Relaxed structures from a DFT study of Si on Ge's site at the 90° Shockley partial in Ge (Fd-3m)

They can include metastable forms and reference structures, such as a clean host or a free molecule. Learned potentials proposed many of the starting structures, and made any amorphous part.

The defect in the dipole's cell (Ge575Si, charge -2), relaxed in r2SCAN:
576
Lattice="19.6782 -19.7375 0.0104 21.9969 19.7375 -0.0297 0 0 16.0607" pbc="T T T"
Ge 20.508 -16.856 0.019
Ge 22.789 -16.018 0.015
Ge 15.736 -13.567 0.022
Ge 22.696 -13.56 0.014
Ge 18.053 -12.736 0.021
Ge 24.974 -12.693 0.01
Ge 11.009 -10.298 0.017
Ge 18.021 -10.269 0.016
Ge 24.947 -10.251 0.008
Ge 20.343 -9.45 0.014
Ge 20.374 -6.987 0.014
Ge 27.267 -6.993 0
Ge 15.728 -6.156 0.007
Ge 22.698 -6.163 0.01
Ge 29.575 -6.191 0.022
Ge 8.613 -6.143 0.004
Ge 15.831 -3.687 0.005
Ge 22.81 -3.702 0.008
Ge 29.607 -3.747 0.024
Ge 3.825 -2.877 0.014
Ge 18.204 -2.878 0.007
Ge 25.143 -2.878 -0.001
Ge 18.525 -0.426 0.008
Ge 1.128 0.415 0.032
Ge 20.858 0.419 -0.01
Ge 35.527 2.819 0.012
Ge 7.674 2.919 -0.008
Ge 21.156 2.87 -0.004
Ge 14.36 3.019 0.012
Ge 30.626 3.58 0.046
Ge 23.503 3.701 -0.003
Ge 37.828 3.705 0.005
Ge 16.663 3.764 -0.001
Ge 30.653 6.083 0.015
Ge 16.723 6.2 0.002
Ge 23.614 6.162 -0.007
Ge 33 6.933 -0.004
Ge 19.029 7.005 -0.006
Ge 25.956 6.972 -0.002
Ge 25.985 9.442 -0.008
Ge 19.048 9.453 -0.003
Ge 14.459 10.254 0.021
Ge 21.351 10.281 -0.012
Ge 28.317 10.261 0.005
Ge 21.314 12.738 -0.014
Ge 28.29 12.74 -0.013
Ge 16.719 13.507 -0.017
Ge 23.619 13.563 -0.017
Ge 23.519 16.024 -0.018
Ge 18.889 16.835 -0.016
Ge 3.494 -0.414 0.078
Ge 7.95 0.452 0.065
Ge 14.433 12.686 0.058
Ge 31.917 -2.986 0.16
Ge 13.927 0.641 0.27
Ge 32.479 -0.644 0.691
Ge 11.605 0.649 1.297
Ge 34.79 -0.631 1.729
Ge 11.044 3.001 1.835
Ge 12.195 -6.081 1.947
Ge 12.235 -3.577 1.868
Ge 24.342 0.406 1.94
Ge 8.717 7.068 1.937
Ge 17.049 -16.857 2.029
Ge 19.342 -16.016 2.029
Ge 19.234 -13.558 2.025
Ge 26.126 -13.526 2.001
Ge 14.506 -12.792 2.028
Ge 21.537 -12.733 2.021
Ge 14.504 -10.296 2.014
Ge 21.502 -10.276 2.017
Ge 28.377 -10.248 1.984
Ge 16.84 -9.46 2.027
Ge 30.69 -9.494 2.003
Ge 9.839 -9.437 2.027
Ge 23.805 -9.441 2.018
Ge 30.682 -7.076 2.012
Ge 16.875 -6.981 2.025
Ge 23.831 -6.99 2.017
Ge 9.844 -6.929 2.008
Ge 19.219 -6.167 2.023
Ge 26.14 -6.171 2.009
Ge 5.029 -3.688 2.027
Ge 19.329 -3.701 2.023
Ge 26.234 -3.719 2.011
Ge 35.217 -3.02 2.011
Ge 21.678 -2.874 2.014
Ge 28.544 -2.915 2.046
Ge 7.35 -2.827 2.038
Ge 14.676 -2.813 1.993
Ge 28.805 -0.456 1.967
Ge 21.97 -0.42 1.99
Ge 17.495 0.425 2.039
Ge 39.367 0.417 1.992
Ge 4.268 2.887 2.015
Ge 17.724 2.881 2.011
Ge 24.662 2.858 1.99
Ge 34.174 3.532 2.01
Ge 27.057 3.641 1.989
Ge 20.045 3.705 2.008
Ge 6.512 3.769 1.98
Ge 13.273 3.899 1.992
Ge 27.133 6.123 1.993
Ge 34.165 6.054 1.998
Ge 20.151 6.162 2.002
Ge 13.299 6.305 2.007
Ge 29.493 6.92 2.039
Ge 15.61 7.035 2.011
Ge 22.47 6.994 2.001
Ge 29.509 9.425 2.009
Ge 15.612 9.462 2.024
Ge 22.501 9.456 1.999
Ge 17.904 10.28 2.005
Ge 24.823 10.278 1.998
Ge 17.865 12.723 2.004
Ge 24.796 12.746 1.994
Ge 20.151 13.555 1.996
Ge 27.115 13.58 1.996
Ge 20.047 16.006 1.99
Ge 22.326 16.846 1.989
Ge 22.016 19.308 2.002
Ge 32.97 -6.282 2.105
Ge 15.183 -0.384 2.08
Ge 4.67 0.436 2.084
Ge 31.717 2.759 2.118
Ge 32.953 -3.86 2.166
Ge 7.084 -0.355 2.19
Ge 31.095 0.354 2.424
Ge 11.749 -0.359 3.6
Ge 35.758 0.351 3.834
Ge 11.127 -2.763 3.907
Ge 38.172 -0.44 3.94
Ge 27.662 0.379 3.945
Ge 9.889 3.855 3.858
Ge 9.873 6.277 3.92
Ge 20.515 -16.851 4.035
Ge 22.793 -16.01 4.033
Ge 15.728 -13.585 4.028
Ge 22.691 -13.56 4.028
Ge 18.048 -12.75 4.031
Ge 24.978 -12.727 4.02
Ge 11.008 -10.305 4.028
Ge 18.021 -10.283 4.027
Ge 24.939 -10.284 4.02
Ge 20.342 -9.46 4.026
Ge 27.231 -9.466 4.001
Ge 13.335 -9.43 4.016
Ge 20.375 -6.998 4.024
Ge 27.233 -7.039 4.014
Ge 13.351 -6.925 3.985
Ge 29.543 -6.306 4.017
Ge 22.694 -6.167 4.023
Ge 8.678 -6.058 4.026
Ge 15.712 -6.129 4.031
Ge 29.57 -3.902 4.033
Ge 36.33 -3.774 4.045
Ge 22.8 -3.71 4.018
Ge 15.79 -3.648 4.035
Ge 8.669 -3.537 4.014
Ge 3.795 -2.885 4.025
Ge 18.186 -2.864 4.035
Ge 25.121 -2.886 4.015
Ge 3.475 -0.421 4.032
Ge 25.35 -0.43 3.987
Ge 1.148 0.425 4.011
Ge 20.876 0.414 4.035
Ge 28.17 2.808 4.033
Ge 35.493 2.823 3.987
Ge 14.299 2.912 3.975
Ge 21.17 2.869 4.01
Ge 7.625 3.015 4.013
Ge 16.611 3.715 4.014
Ge 23.518 3.695 4.001
Ge 37.813 3.684 3.998
Ge 16.703 6.167 4.015
Ge 23.625 6.162 4.002
Ge 33 6.924 4.017
Ge 19.012 6.986 4.008
Ge 25.97 6.974 4
Ge 12.161 7.072 4.013
Ge 19.038 9.436 4.007
Ge 12.153 9.49 4.022
Ge 26.004 9.454 3.998
Ge 14.466 10.244 4.041
Ge 21.341 10.271 4.007
Ge 28.34 10.291 4.01
Ge 21.306 12.728 4.004
Ge 28.337 12.787 3.996
Ge 16.717 13.521 4.023
Ge 23.608 13.554 4
Ge 23.499 16.011 3.996
Ge 18.896 16.846 3.999
Ge 18.505 -0.411 4.085
Ge 14.039 0.452 4.057
Ge 30.649 6.076 4.078
Ge 14.448 12.665 4.078
Ge 31.8 -3.005 4.189
Ge 30.61 3.573 4.156
Ge 8.053 0.626 4.295
Ge 31.238 -0.653 4.727
Ge 10.364 0.639 5.333
Ge 28.917 -0.646 5.756
Ge 39.349 0.41 5.946
Ge 10.925 2.98 5.864
Ge 17.021 -16.864 6.04
Ge 19.323 -16.029 6.042
Ge 19.224 -13.568 6.042
Ge 26.123 -13.511 6.041
Ge 14.553 -12.744 6.038
Ge 21.529 -12.742 6.038
Ge 14.527 -10.266 6.02
Ge 21.492 -10.285 6.036
Ge 28.384 -10.258 6.003
Ge 23.795 -9.457 6.028
Ge 30.684 -9.46 6.039
Ge 9.838 -9.444 6.037
Ge 16.859 -9.447 6.033
Ge 16.888 -6.977 6.027
Ge 23.815 -7.009 6.031
Ge 30.678 -7.04 6.049
Ge 9.844 -6.938 6.029
Ge 19.23 -6.167 6.032
Ge 26.121 -6.205 6.023
Ge 12.191 -6.089 6.009
Ge 26.182 -3.769 6.026
Ge 5.014 -3.709 6.019
Ge 19.344 -3.706 6.03
Ge 12.219 -3.587 5.977
Ge 28.484 -3.023 6.019
Ge 21.692 -2.875 6.032
Ge 35.169 -2.923 6.032
Ge 7.316 -2.824 6.013
Ge 34.894 -0.456 5.959
Ge 21.988 -0.424 6.036
Ge 24.321 0.421 6.018
Ge 4.273 2.898 6.029
Ge 17.708 2.873 6.023
Ge 24.642 2.872 6.019
Ge 13.235 3.744 5.994
Ge 20.04 3.697 6.015
Ge 27.015 3.678 6.022
Ge 34.318 3.661 6.034
Ge 6.522 3.792 6.041
Ge 27.117 6.149 6.019
Ge 34.231 6.139 6.02
Ge 13.269 6.19 6.005
Ge 20.146 6.159 6.014
Ge 8.732 7.047 5.956
Ge 15.577 6.989 6.025
Ge 22.471 6.983 6.011
Ge 15.595 9.428 6.044
Ge 22.501 9.445 6.01
Ge 29.5 9.448 6.025
Ge 17.896 10.247 6.017
Ge 24.823 10.264 6.008
Ge 17.869 12.689 6.015
Ge 24.791 12.732 6.003
Ge 20.147 13.556 6.011
Ge 27.108 13.562 6.003
Ge 20.052 16.014 6.01
Ge 22.334 16.851 6.006
Ge 22.036 19.318 5.982
Ge 32.977 -6.267 6.092
Ge 32.952 -3.845 6.148
Ge 14.631 -2.815 6.068
Ge 6.805 -0.386 6.123
Ge 4.502 0.431 6.065
Ge 17.323 0.429 6.093
Ge 31.995 2.795 6.143
Ge 29.469 6.96 6.053
Ge 14.896 -0.346 6.196
Ge 32.617 0.384 6.445
Ge 10.226 -0.389 7.609
Ge 10.849 -2.8 7.912
Ge 27.951 0.336 7.864
Ge 36.038 0.382 7.931
Ge 9.891 3.842 7.906
Ge 20.508 -16.856 8.05
Ge 22.789 -16.018 8.046
Ge 22.696 -13.56 8.044
Ge 24.974 -12.693 8.041
Ge 11.009 -10.298 8.047
Ge 18.021 -10.269 8.047
Ge 24.947 -10.251 8.038
Ge 13.344 -9.453 8.03
Ge 20.343 -9.45 8.045
Ge 27.248 -9.432 8.012
Ge 13.375 -6.965 8.002
Ge 20.374 -6.987 8.044
Ge 27.267 -6.993 8.031
Ge 15.728 -6.156 8.037
Ge 22.698 -6.163 8.041
Ge 8.613 -6.143 8.035
Ge 36.317 -3.796 8.017
Ge 8.526 -3.666 8.021
Ge 15.831 -3.687 8.035
Ge 22.81 -3.702 8.044
Ge 3.825 -2.878 8.044
Ge 18.204 -2.877 8.037
Ge 25.144 -2.878 8.037
Ge 18.524 -0.426 8.038
Ge 25.524 -0.434 7.963
Ge 38.341 -0.435 7.99
Ge 20.857 0.419 8.02
Ge 28.216 2.805 7.991
Ge 35.527 2.819 8.043
Ge 7.674 2.918 8.023
Ge 21.156 2.87 8.026
Ge 14.36 3.019 8.042
Ge 23.503 3.701 8.027
Ge 37.828 3.705 8.036
Ge 16.663 3.764 8.03
Ge 30.653 6.084 8.046
Ge 16.723 6.2 8.033
Ge 23.614 6.162 8.024
Ge 9.866 6.263 7.964
Ge 33 6.934 8.026
Ge 12.164 7.041 8.008
Ge 19.029 7.005 8.025
Ge 25.956 6.972 8.028
Ge 25.985 9.442 8.022
Ge 12.157 9.463 8.02
Ge 19.048 9.453 8.027
Ge 21.351 10.281 8.019
Ge 28.317 10.261 8.035
Ge 21.314 12.738 8.016
Ge 28.29 12.74 8.017
Ge 16.719 13.507 8.014
Ge 23.619 13.563 8.013
Ge 23.519 16.024 8.013
Ge 18.889 16.835 8.017
Ge 15.736 -13.567 8.052
Ge 18.053 -12.736 8.052
Ge 29.575 -6.191 8.052
Ge 29.608 -3.747 8.072
Ge 3.494 -0.414 8.109
Ge 1.128 0.415 8.062
Ge 7.949 0.452 8.096
Ge 30.626 3.581 8.078
Ge 14.459 10.254 8.052
Ge 14.433 12.685 8.088
Ge 31.918 -2.985 8.191
Ge 13.927 0.641 8.3
Ge 32.479 -0.643 8.721
Ge 11.605 0.649 9.327
Ge 34.79 -0.63 9.76
Ge 12.234 -3.578 9.899
Ge 11.044 3.001 9.866
Ge 26.126 -13.525 10.032
Ge 14.504 -10.296 10.045
Ge 21.503 -10.276 10.048
Ge 28.378 -10.247 10.015
Ge 30.688 -9.486 10.038
Ge 23.805 -9.44 10.049
Ge 30.679 -7.066 10.049
Ge 23.831 -6.99 10.048
Ge 9.844 -6.929 10.039
Ge 26.14 -6.171 10.041
Ge 12.195 -6.081 9.977
Ge 26.242 -3.72 10.047
Ge 35.212 -3.019 10.046
Ge 21.675 -2.874 10.046
Ge 14.675 -2.813 10.023
Ge 28.807 -0.466 10.004
Ge 21.969 -0.419 10.021
Ge 24.341 0.406 9.971
Ge 39.368 0.417 10.023
Ge 4.268 2.887 10.045
Ge 17.724 2.881 10.041
Ge 24.661 2.859 10.021
Ge 34.174 3.532 10.041
Ge 27.055 3.643 10.021
Ge 20.045 3.705 10.038
Ge 6.512 3.77 10.01
Ge 13.273 3.898 10.024
Ge 27.133 6.124 10.024
Ge 34.165 6.054 10.029
Ge 20.151 6.162 10.032
Ge 13.3 6.304 10.039
Ge 15.61 7.035 10.042
Ge 22.47 6.994 10.031
Ge 8.718 7.069 9.967
Ge 29.509 9.425 10.039
Ge 22.502 9.456 10.029
Ge 17.905 10.28 10.035
Ge 24.823 10.279 10.028
Ge 17.865 12.723 10.035
Ge 24.796 12.746 10.024
Ge 20.152 13.555 10.027
Ge 27.115 13.58 10.027
Ge 20.049 16.006 10.022
Ge 22.327 16.847 10.02
Ge 22.016 19.309 10.033
Ge 17.05 -16.857 10.059
Ge 19.342 -16.015 10.059
Ge 19.235 -13.558 10.055
Ge 14.506 -12.792 10.059
Ge 21.537 -12.732 10.051
Ge 16.84 -9.46 10.057
Ge 9.839 -9.437 10.057
Ge 16.875 -6.981 10.055
Ge 32.97 -6.282 10.134
Ge 19.219 -6.167 10.054
Ge 5.03 -3.688 10.057
Ge 19.327 -3.701 10.054
Ge 28.562 -2.931 10.113
Ge 7.351 -2.828 10.068
Ge 15.183 -0.384 10.111
Ge 4.671 0.436 10.114
Ge 17.495 0.425 10.069
Ge 31.717 2.758 10.149
Ge 29.493 6.92 10.07
Ge 15.612 9.462 10.055
Ge 32.946 -3.861 10.2
Ge 7.084 -0.355 10.22
Ge 31.095 0.353 10.455
Ge 11.749 -0.359 11.63
Ge 11.127 -2.763 11.937
Ge 35.759 0.352 11.864
Ge 9.889 3.855 11.889
Ge 27.237 -9.458 12.031
Ge 13.335 -9.43 12.046
Ge 27.241 -7.029 12.044
Ge 13.351 -6.925 12.016
Ge 29.544 -6.259 12.047
Ge 22.799 -3.71 12.048
Ge 8.669 -3.537 12.045
Ge 25.12 -2.887 12.045
Ge 25.35 -0.431 12.017
Ge 38.172 -0.44 11.971
Ge 1.149 0.426 12.041
Ge 27.661 0.379 11.975
Ge 35.493 2.824 12.017
Ge 14.3 2.911 12.006
Ge 21.169 2.869 12.041
Ge 7.625 3.016 12.043
Ge 16.611 3.715 12.044
Ge 23.517 3.696 12.032
Ge 37.814 3.684 12.028
Ge 16.704 6.167 12.046
Ge 23.625 6.163 12.032
Ge 9.874 6.278 11.951
Ge 33 6.924 12.047
Ge 19.013 6.985 12.038
Ge 25.969 6.976 12.03
Ge 12.161 7.073 12.043
Ge 19.039 9.436 12.037
Ge 26.004 9.456 12.029
Ge 21.341 10.271 12.038
Ge 28.34 10.292 12.041
Ge 21.307 12.728 12.034
Ge 28.337 12.787 12.027
Ge 23.609 13.554 12.03
Ge 23.501 16.011 12.026
Ge 18.896 16.847 12.029
Ge 20.516 -16.85 12.065
Ge 22.795 -16.009 12.064
Ge 15.728 -13.585 12.059
Ge 22.693 -13.557 12.058
Ge 18.048 -12.75 12.062
Ge 24.98 -12.723 12.051
Ge 11.007 -10.305 12.058
Ge 18.021 -10.283 12.058
Ge 24.944 -10.279 12.05
Ge 20.342 -9.46 12.056
Ge 20.374 -6.998 12.054
Ge 22.693 -6.167 12.054
Ge 8.679 -6.058 12.057
Ge 15.711 -6.129 12.061
Si 29.572 -3.893 12.066
Ge 36.33 -3.774 12.075
Ge 15.789 -3.648 12.066
Ge 3.796 -2.885 12.056
Ge 18.184 -2.864 12.065
Ge 3.476 -0.421 12.062
Ge 18.503 -0.411 12.115
Ge 20.875 0.415 12.065
Ge 14.039 0.451 12.088
Ge 28.168 2.808 12.062
Ge 30.649 6.076 12.108
Ge 12.152 9.492 12.053
Ge 14.466 10.245 12.071
Ge 14.447 12.666 12.108
Ge 16.717 13.521 12.053
Ge 31.765 -3.023 12.218
Ge 30.609 3.572 12.187
Ge 8.053 0.626 12.325
Ge 31.235 -0.66 12.756
Ge 10.364 0.639 13.364
Ge 28.916 -0.652 13.781
Ge 10.926 2.98 13.895
Ge 28.385 -10.257 14.033
Ge 12.191 -6.089 14.04
Ge 12.219 -3.587 14.008
Ge 28.499 -3.04 14.014
Ge 7.316 -2.824 14.043
Ge 34.893 -0.457 13.988
Ge 24.32 0.421 14.047
Ge 39.349 0.41 13.976
Ge 24.641 2.873 14.049
Ge 13.236 3.743 14.023
Ge 20.04 3.697 14.045
Ge 13.269 6.189 14.033
Ge 20.147 6.159 14.045
Ge 27.116 6.151 14.049
Ge 8.733 7.048 13.986
Ge 22.471 6.983 14.042
Ge 22.501 9.445 14.041
Ge 17.896 10.247 14.047
Ge 24.823 10.265 14.039
Ge 17.869 12.689 14.044
Ge 24.791 12.732 14.033
Ge 20.147 13.556 14.041
Ge 27.108 13.562 14.033
Ge 20.054 16.014 14.039
Ge 22.335 16.852 14.036
Ge 22.037 19.319 14.012
Ge 17.021 -16.864 14.071
Ge 19.323 -16.028 14.072
Ge 19.225 -13.568 14.072
Ge 26.124 -13.51 14.072
Ge 14.553 -12.745 14.068
Ge 21.529 -12.742 14.069
Ge 14.526 -10.267 14.05
Ge 21.493 -10.285 14.067
Ge 23.796 -9.457 14.058
Ge 30.682 -9.453 14.065
Ge 9.838 -9.445 14.068
Ge 16.858 -9.448 14.064
Ge 16.888 -6.977 14.058
Ge 23.815 -7.01 14.061
Ge 30.674 -7.031 14.074
Ge 9.844 -6.938 14.059
Ge 32.976 -6.267 14.123
Ge 19.23 -6.167 14.062
Ge 26.12 -6.205 14.052
Ge 26.188 -3.77 14.052
Ge 5.015 -3.709 14.05
Ge 19.342 -3.706 14.059
Ge 21.689 -2.875 14.06
Ge 35.163 -2.923 14.058
Ge 14.63 -2.815 14.099
Ge 21.987 -0.424 14.066
Ge 4.502 0.431 14.095
Ge 17.323 0.429 14.124
Ge 4.273 2.898 14.059
Ge 17.708 2.873 14.054
Ge 27.013 3.681 14.05
Ge 34.317 3.66 14.064
Ge 6.522 3.793 14.071
Ge 34.23 6.137 14.051
Ge 15.577 6.99 14.055
Ge 29.469 6.96 14.083
Ge 15.595 9.429 14.073
Ge 29.499 9.448 14.055
Ge 32.945 -3.846 14.175
Ge 6.805 -0.386 14.153
Ge 14.896 -0.347 14.226
Ge 31.994 2.792 14.172
Ge 32.616 0.379 14.473
Ge 10.226 -0.389 15.64
Ge 10.849 -2.8 15.942
Ge 27.948 0.337 15.887
Ge 9.891 3.842 15.936
Ge 27.248 -9.432 16.042
Ge 13.375 -6.965 16.032
Ge 36.316 -3.796 16.042
Ge 25.522 -0.434 15.991
Ge 38.34 -0.435 16.019
Ge 36.037 0.381 15.961
Ge 28.215 2.806 16.016
Ge 9.866 6.264 15.994
Ge 12.164 7.041 16.035
Ge 12.157 9.463 16.044
Ge 13.344 -9.453 16.061
Ge 8.526 -3.666 16.052
